Relaxed surfaces of Zr3AgTe6 (P-31m)

Miller indices refer to the conventional cell with roughly a = 6.9 Å, c = 7.2 Å. A slab's termination, or an adsorbate's site, needn't be the most stable one. Unless it was free, the lattice is the bulk crystal's, which may come from another functional.

A (0001) slab (4 Ag, 24 Te and 12 Zr atoms), relaxed in r2SCAN:
40
Lattice="6.9936 0 0 0 12.1133 0 0 0 29.1406" pbc="T T F"
Ag 0.021 0 8.034
Te 4.54 0 9.233
Te 1.21 2.15 9.248
Te 1.21 9.963 9.248
Te 4.656 4.086 9.284
Te 1.185 6.057 9.3
Te 4.656 8.027 9.284
Zr 3.523 2.069 11.025
Zr 6.963 4.085 11.037
Zr 6.963 8.029 11.037
Zr 3.523 10.044 11.025
Zr 6.986 0 11.062
Zr 3.492 6.057 11.109
Te 2.377 0 12.75
Te 5.818 2.044 12.793
Te 2.288 3.977 12.822
Te 2.288 8.137 12.822
Te 5.818 10.069 12.793
Te 5.874 6.057 12.862
Ag 0.047 0 14.583
Ag 3.45 6.057 14.558
Te 4.617 0 16.278
Te 1.208 2.08 16.318
Te 4.673 4.013 16.347
Te 4.673 8.101 16.347
Te 1.208 10.033 16.318
Te 1.119 6.057 16.391
Zr 0.004 0 18.031
Zr 3.527 1.972 18.104
Zr 6.967 3.987 18.116
Zr 3.504 6.057 18.078
Zr 6.967 8.126 18.116
Zr 3.527 10.141 18.104
Te 2.312 0 19.841
Te 5.834 1.97 19.857
Te 2.287 3.907 19.893
Te 5.95 6.057 19.908
Te 2.287 8.206 19.893
Te 5.834 10.143 19.857
Ag 3.476 6.057 21.107

A (0001) slab with H added as an adsorbate (4 Ag, 1 H, 24 Te and 12 Zr atoms), relaxed in r2SCAN with the first 33 atoms held:
41
Lattice="6.9936 0 0 0 12.1133 0 0 0 29.1406" pbc="T T F"
Ag 0.021 0 6.784
Te 4.54 0 7.983
Te 1.21 2.15 7.998
Te 4.656 4.086 8.034
Te 4.656 8.027 8.034
Te 1.21 9.963 7.998
Te 1.185 6.057 8.05
Zr 6.986 0 9.812
Zr 3.523 2.069 9.775
Zr 6.963 4.085 9.787
Zr 6.963 8.029 9.787
Zr 3.523 10.044 9.775
Zr 3.492 6.057 9.859
Te 2.377 0 11.5
Te 5.818 2.044 11.543
Te 5.818 10.069 11.543
Te 2.288 3.977 11.572
Te 5.874 6.057 11.612
Te 2.288 8.137 11.572
Ag 0.047 0 13.333
Ag 3.45 6.057 13.308
Te 4.617 0 15.028
Te 1.208 2.08 15.068
Te 4.673 4.013 15.097
Te 1.119 6.057 15.141
Te 4.673 8.101 15.097
Te 1.208 10.033 15.068
Zr 0.004 0 16.781
Zr 3.504 6.057 16.828
Zr 3.527 1.972 16.854
Zr 6.967 3.987 16.866
Zr 6.967 8.126 16.866
Zr 3.527 10.141 16.854
Te 2.312 0 18.585
Te 5.838 1.972 18.601
Te 2.322 3.982 18.587
Te 5.865 6.057 18.602
Te 2.321 8.132 18.586
Te 5.838 10.141 18.601
Ag 3.483 6.057 20.146
H 3.428 6.057 21.791

A (0001) slab with H added as an adsorbate (4 Ag, 1 H, 24 Te and 12 Zr atoms), relaxed in r2SCAN with the first 33 atoms held:
41
Lattice="6.9936 0 0 0 12.1133 0 0 0 29.1406" pbc="T T F"
Ag 0.021 0 6.784
Te 4.54 0 7.983
Te 1.21 2.15 7.998
Te 4.656 4.086 8.034
Te 4.656 8.027 8.034
Te 1.21 9.963 7.998
Te 1.185 6.057 8.05
Zr 6.986 0 9.812
Zr 3.523 2.069 9.775
Zr 6.963 4.085 9.787
Zr 6.963 8.029 9.787
Zr 3.523 10.044 9.775
Zr 3.492 6.057 9.859
Te 2.377 0 11.5
Te 5.818 2.044 11.543
Te 5.818 10.069 11.543
Te 2.288 3.977 11.572
Te 5.874 6.057 11.612
Te 2.288 8.137 11.572
Ag 0.047 0 13.333
Ag 3.45 6.057 13.308
Te 4.617 0 15.028
Te 1.208 2.08 15.068
Te 4.673 4.013 15.097
Te 1.119 6.057 15.141
Te 4.673 8.101 15.097
Te 1.208 10.033 15.068
Zr 0.004 0 16.781
Zr 3.504 6.057 16.828
Zr 3.527 1.972 16.854
Zr 6.967 3.987 16.866
Zr 6.967 8.126 16.866
Zr 3.527 10.141 16.854
H 5.06 4.783 17.398
Te 2.315 0.006 18.581
Te 5.849 1.971 18.606
Te 2.339 3.918 18.646
Te 2.327 8.234 18.626
Te 5.835 10.168 18.598
Te 6.206 6.224 18.848
Ag 3.65 6.083 19.775

A (0001) slab with CO added as an adsorbate (4 Ag, 1 C, 1 O, 24 Te and 12 Zr atoms), relaxed in r2SCAN with the first 33 atoms held:
42
Lattice="6.9936 0 0 0 12.1133 0 0 0 29.1406" pbc="T T F"
Ag 0.021 0 6.784
Te 4.54 0 7.983
Te 1.21 2.15 7.998
Te 4.656 4.086 8.034
Te 4.656 8.027 8.034
Te 1.21 9.963 7.998
Te 1.185 6.057 8.05
Zr 6.986 0 9.812
Zr 3.523 2.069 9.775
Zr 6.963 4.085 9.787
Zr 6.963 8.029 9.787
Zr 3.523 10.044 9.775
Zr 3.492 6.057 9.859
Te 2.377 0 11.5
Te 5.818 2.044 11.543
Te 5.818 10.069 11.543
Te 2.288 3.977 11.572
Te 5.874 6.057 11.612
Te 2.288 8.137 11.572
Ag 0.047 0 13.333
Ag 3.45 6.057 13.308
Te 4.617 0 15.028
Te 1.208 2.08 15.068
Te 4.673 4.013 15.097
Te 1.119 6.057 15.141
Te 4.673 8.101 15.097
Te 1.208 10.033 15.068
Zr 0.004 0 16.781
Zr 3.504 6.057 16.828
Zr 3.527 1.972 16.854
Zr 6.967 3.987 16.866
Zr 6.967 8.126 16.866
Zr 3.527 10.141 16.854
Te 2.314 0 18.592
Te 5.837 1.974 18.608
Te 2.302 3.941 18.622
Te 5.917 6.057 18.639
Te 2.302 8.172 18.622
Te 5.837 10.139 18.608
Ag 3.48 6.057 20.01
C 3.469 6.053 22.076
O 3.47 6.047 23.205
